Relaxed crystal structures

In2(TeO3)3 (P63/m), relaxed in HSE06:
{"group": "P6_3/m", "cell": {"a": 8.564, "c": 7.68}, "sites": [["In", "4f", "1/3", "2/3", 0.0432], ["Te", "6h", 0.2919, 0.2703, 0.25], ["O", "6h", 0.3962, 0.5219, 0.25], ["O", "12i", 0.4115, 0.2381, 0.066]]}

InAsO4 (P3121), relaxed in HSE06:
{"group": "P3_121", "cell": {"a": 5.244, "c": 12.213}, "sites": [["In", "3a", 0.4502, 0, "1/3"], ["As", "3b", 0.445, 0, "5/6"], ["O", "6c", 0.4045, 0.3392, 0.3897], ["O", "6c", 0.4007, 0.2877, 0.8643]]}

InAs2O6 (P63), relaxed in HSE06:
{"group": "P6_3", "cell": {"a": 8.765, "c": 8.009}, "sites": [["In", "2b", "1/3", "2/3", 0.045], ["In", "2b", "1/3", "2/3", 0.4474], ["As", "6c", 0.3631, 0.3219, 0.2458], ["As", "2a", 0, 0, 0.3666], ["O", "6c", 0.3927, 0.5279, 0.2462], ["O", "6c", 0.4354, 0.2809, 0.07], ["O", "6c", 0.4346, 0.2748, 0.4192], ["O", "6c", 0.138, 0.1897, 0.2419]]}

InAsO4 (I-4), relaxed in HSE06:
{"group": "I-4", "cell": {"a": 5.504, "c": 7.85}, "sites": [["In", "2a", 0, 0, 0], ["As", "2c", 0, 0.5, 0.25], ["O", "8g", 0.1376, 0.2859, 0.1322]]}

InAs2O6 (P21/c), relaxed in HSE06:
{"group": "P2_1/c", "cell": {"a": 8.768, "b": 8.011, "c": 17.535, "beta": 120.01}, "sites": [["In", "4e", 0.6645, 0.0483, 0.4164], ["In", "4e", 0.6693, 0.4505, 0.417], ["As", "4e", 0.322, 0.251, 0.4316], ["As", "4e", 0.0413, 0.2501, 0.0892], ["As", "4e", 0.6365, 0.2493, 0.2294], ["As", "4e", -0.0014, 0.3704, 0.2503], ["O", "4e", 0.5278, 0.251, 0.4461], ["O", "4e", 0.8648, 0.2527, 0.9861], ["O", "4e", 0.6077, 0.2497, 0.3178], ["O", "4e", 0.2804, 0.0757, 0.4679], ["O", "4e", 0.1513, 0.0722, 0.1091], ["O", "4e", 0.5611, 0.0752, 0.1716], ["O", "4e", 0.2758, 0.4248, 0.4672], ["O", "4e", 0.163, 0.4212, 0.1131], ["O", "4e", 0.5681, 0.4244, 0.1714], ["O", "4e", 0.1894, 0.2468, 0.319], ["O", "4e", 0.9481, 0.2478, 0.1551], ["O", "4e", 0.8615, 0.2424, 0.2754]]}

InAs2O6 (R3c), relaxed in HSE06:
{"group": "R3c", "cell": {"a": 9.022, "c": 22.735}, "sites": [["In", "6a", 0, 0, 0.075], ["In", "6a", 0, 0, 0.9301], ["As", "6a", 0, 0, 0.2681], ["As", "18b", 0.284, 0.9938, 0.1815], ["O", "18b", 0.2126, 0.0223, 0.1183], ["O", "18b", 0.1143, 0.9185, 0.2288], ["O", "18b", 0.4514, 0.1645, 0.2107], ["O", "18b", 0.3282, 0.8335, 0.1713]]}

InAs2O6 (Cc), relaxed in HSE06:
{"group": "Cc", "cell": {"a": 15.426, "b": 8.991, "c": 8.894, "beta": 123.77}, "sites": [["In", "4a", 0.925, 0.27, 0.775], ["In", "4a", 0.0795, 0.2458, 0.2223], ["As", "4a", 0.7555, 0.2605, 0.2274], ["As", "4a", 0.9741, 0.0915, 0.4748], ["As", "4a", 0.8289, 0.539, 0.4926], ["As", "4a", 0.679, 0.0971, 0.4593], ["O", "4a", 0.9954, 0.1452, 0.6702], ["O", "4a", 0.8638, 0.4961, 0.7021], ["O", "4a", 0.7855, 0.1553, 0.6461], ["O", "4a", 0.844, 0.1088, 0.3053], ["O", "4a", 0.8397, 0.3572, 0.4404], ["O", "4a", 0.6668, 0.1791, 0.2736], ["O", "4a", 0.0413, 0.1785, 0.4069], ["O", "4a", 0.7098, 0.5975, 0.3378], ["O", "4a", 0.6692, 0.9144, 0.4159], ["O", "4a", 0.9961, 0.9057, 0.4934], ["O", "4a", 0.9215, 0.6534, 0.5134], ["O", "4a", 0.5812, 0.1517, 0.4803]]}
